Relaxed structures: Fm-3m Li2Se(111) on P63/mmc WSe2(0001)

4 cells of Li2Se(111) on 7 of WSe2(0001), with [1-10] along [5-4-10]; the film is strained by +3.7% and +3.7% in the plane and −1.3% along its normal. The learned potential PET-MAD placed the film on the substrate, for up to three pairs of terminations. DFT then relaxed up to 6 Å on each side of the interface, with the rest of the substrate held and the rest of the film rigid, and the same atoms of each slab alone.

The interface (48 Li, 80 Se and 28 W atoms), relaxed in r2SCAN+rVV10:
156
Lattice="-1.6497 8.5719 0 -6.5986 -5.7146 0 0 0 57.6" pbc="T T F"
Se -6.592 -1.912 6.712
Se -3.293 -1.912 6.712
Se -4.942 0.946 6.712
Se -1.643 0.946 6.712
Se -6.592 3.803 6.712
Se -3.293 3.803 6.712
Se -1.643 6.66 6.712
W -6.595 -3.817 8.375
W -4.945 -0.959 8.375
W -1.646 -0.959 8.375
W -6.595 1.898 8.375
W -3.296 1.898 8.375
W -4.945 4.755 8.375
W -1.646 4.755 8.375
Se -6.595 -1.912 10.036
Se -3.296 -1.912 10.036
Se -4.945 0.945 10.036
Se -1.646 0.945 10.036
Se -6.595 3.803 10.036
Se -3.296 3.803 10.036
Se -1.646 6.66 10.036
Se -6.599 -3.81 13.352
Se -4.949 -0.952 13.352
Se -1.65 -0.952 13.352
Se -6.599 1.905 13.352
Se -3.299 1.905 13.352
Se -4.949 4.762 13.352
Se -1.65 4.762 13.352
W -6.599 -1.905 15.018
W -3.299 -1.905 15.018
W -4.949 0.952 15.018
W -1.65 0.952 15.018
W -6.599 3.81 15.018
W -3.299 3.81 15.018
W -1.65 6.667 15.018
Se -6.599 -3.81 16.684
Se -4.949 -0.952 16.684
Se -1.65 -0.952 16.684
Se -6.599 1.905 16.684
Se -3.299 1.905 16.684
Se -4.949 4.762 16.684
Se -1.65 4.762 16.684
Se -6.599 -1.905 19.893
Se -3.299 -1.905 19.893
Se -4.949 0.952 19.893
Se -1.65 0.952 19.893
Se -6.599 3.81 19.893
Se -3.299 3.81 19.893
Se -1.65 6.667 19.893
W -6.599 -3.81 21.56
W -4.949 -0.952 21.56
W -1.65 -0.952 21.56
W -6.599 1.905 21.56
W -3.299 1.905 21.56
W -4.949 4.762 21.56
W -1.65 4.762 21.56
Se -6.599 -1.905 23.226
Se -3.299 -1.905 23.226
Se -4.949 0.952 23.226
Se -1.65 0.952 23.226
Se -6.599 3.81 23.226
Se -3.299 3.81 23.226
Se -1.65 6.667 23.226
Se -6.617 -3.81 26.475
Se -4.972 -0.952 26.477
Se -1.662 -0.949 26.48
Se -6.613 1.899 26.484
Se -3.316 1.903 26.48
Se -4.963 4.764 26.465
Se -1.666 4.768 26.485
W -6.619 -1.911 28.147
W -3.319 -1.905 28.134
W -1.666 0.954 28.146
W -6.61 3.811 28.135
W -3.32 3.811 28.14
W -4.961 0.948 28.15
W -1.668 6.671 28.155
Se -6.605 -3.817 29.809
Se -4.969 -0.964 29.81
Se -1.676 -0.951 29.814
Se -6.606 1.911 29.813
Se -3.315 1.912 29.816
Se -4.967 4.769 29.794
Se -1.672 4.764 29.815
Li -4.987 -2.28 32.717
Li -1.689 0.552 32.697
Li -5.83 1.989 32.68
Li -2.494 4.842 32.682
Se -4.157 0.097 33.36
Se -0.861 2.944 33.358
Se -4.988 4.366 33.377
Se -1.692 7.224 33.361
Li -5.812 -4.679 34.226
Li -2.506 -1.823 34.227
Li -6.638 -0.383 34.226
Li -3.339 2.47 34.225
Li -4.159 0.089 35.939
Li -0.864 2.944 35.938
Li -4.988 4.368 35.948
Li -1.688 7.228 35.94
Se -5.814 -4.676 36.785
Se -2.513 -1.818 36.785
Se -6.635 -0.389 36.783
Se -3.335 2.468 36.786
Li -4.986 -2.293 37.612
Li -1.687 0.564 37.612
Li -5.811 1.992 37.612
Li -2.512 4.85 37.612
Li -5.811 -4.674 39.344
Li -2.511 -1.817 39.344
Li -6.635 -0.388 39.344
Li -3.336 2.469 39.344
Se -4.985 -2.293 40.174
Se -1.686 0.565 40.174
Se -5.81 1.993 40.174
Se -2.511 4.85 40.174
Li -4.162 0.088 41.003
Li -0.862 2.945 41.003
Li -4.986 4.373 41.003
Li -1.687 7.231 41.003
Li -4.986 -2.293 42.736
Li -1.686 0.564 42.736
Li -5.811 1.993 42.736
Li -2.511 4.85 42.736
Se -4.16 0.088 43.566
Se -0.861 2.946 43.566
Se -4.985 4.374 43.566
Se -1.686 7.232 43.566
Li -5.811 -4.675 44.395
Li -2.512 -1.817 44.395
Li -6.636 -0.389 44.395
Li -3.337 2.469 44.395
Li -4.161 0.088 46.128
Li -0.862 2.945 46.128
Li -4.986 4.374 46.128
Li -1.686 7.231 46.128
Se -5.814 -4.675 46.941
Se -2.515 -1.818 46.941
Se -6.639 -0.39 46.941
Se -3.34 2.468 46.941
Li -4.987 -2.296 47.781
Li -1.688 0.561 47.781
Li -5.812 1.989 47.781
Li -2.513 4.847 47.781
Li -5.806 -4.671 49.485
Li -2.506 -1.814 49.485
Li -6.63 -0.385 49.485
Li -3.331 2.472 49.485
Se -4.985 -2.296 50.346
Se -1.685 0.561 50.346
Se -5.809 1.989 50.346
Se -2.51 4.847 50.346
Li -4.16 0.087 50.933
Li -0.86 2.944 50.933
Li -4.984 4.373 50.933
Li -1.685 7.23 50.933

The strained slab of Fm-3m Li2Se(111) alone (48 Li and 24 Se atoms), relaxed in r2SCAN+rVV10:
72
Lattice="-1.6497 8.5719 0 -6.5986 -5.7146 0 0 0 32" pbc="T T F"
Li -4.986 -2.296 6.901
Li -1.687 0.562 6.9
Li -5.81 1.99 6.9
Li -2.512 4.847 6.898
Se -4.161 0.085 7.495
Se -0.862 2.943 7.495
Se -4.985 4.371 7.495
Se -1.687 7.229 7.495
Li -5.811 -4.679 8.37
Li -2.509 -1.82 8.371
Li -6.636 -0.391 8.37
Li -3.336 2.467 8.37
Li -4.162 0.086 10.075
Li -0.862 2.943 10.076
Li -4.987 4.37 10.075
Li -1.688 7.228 10.076
Se -5.811 -4.678 10.916
Se -2.512 -1.82 10.916
Se -6.636 -0.392 10.916
Se -3.337 2.466 10.916
Li -4.987 -2.297 11.74
Li -1.688 0.56 11.74
Li -5.812 1.989 11.74
Li -2.513 4.846 11.74
Li -5.811 -4.677 13.473
Li -2.512 -1.82 13.473
Li -6.636 -0.392 13.473
Li -3.337 2.466 13.473
Se -4.986 -2.296 14.303
Se -1.687 0.561 14.303
Se -5.811 1.99 14.303
Se -2.512 4.847 14.303
Li -4.162 0.084 15.132
Li -0.863 2.942 15.132
Li -4.987 4.37 15.132
Li -1.688 7.227 15.132
Li -4.987 -2.296 16.864
Li -1.687 0.561 16.864
Li -5.811 1.989 16.864
Li -2.512 4.847 16.864
Se -4.161 0.085 17.695
Se -0.862 2.942 17.695
Se -4.986 4.371 17.695
Se -1.687 7.228 17.695
Li -5.812 -4.678 18.524
Li -2.513 -1.821 18.524
Li -6.637 -0.392 18.524
Li -3.337 2.465 18.524
Li -4.162 0.085 20.256
Li -0.862 2.942 20.256
Li -4.987 4.371 20.256
Li -1.687 7.228 20.256
Se -5.815 -4.679 21.07
Se -2.516 -1.822 21.07
Se -6.64 -0.393 21.07
Se -3.341 2.464 21.07
Li -4.988 -2.3 21.91
Li -1.689 0.557 21.91
Li -5.813 1.986 21.91
Li -2.514 4.843 21.91
Li -5.806 -4.675 23.614
Li -2.507 -1.817 23.614
Li -6.631 -0.389 23.614
Li -3.332 2.469 23.614
Se -4.985 -2.3 24.475
Se -1.686 0.558 24.475
Se -5.81 1.986 24.475
Se -2.511 4.843 24.475
Li -4.16 0.084 25.062
Li -0.861 2.941 25.062
Li -4.985 4.37 25.062
Li -1.686 7.227 25.062
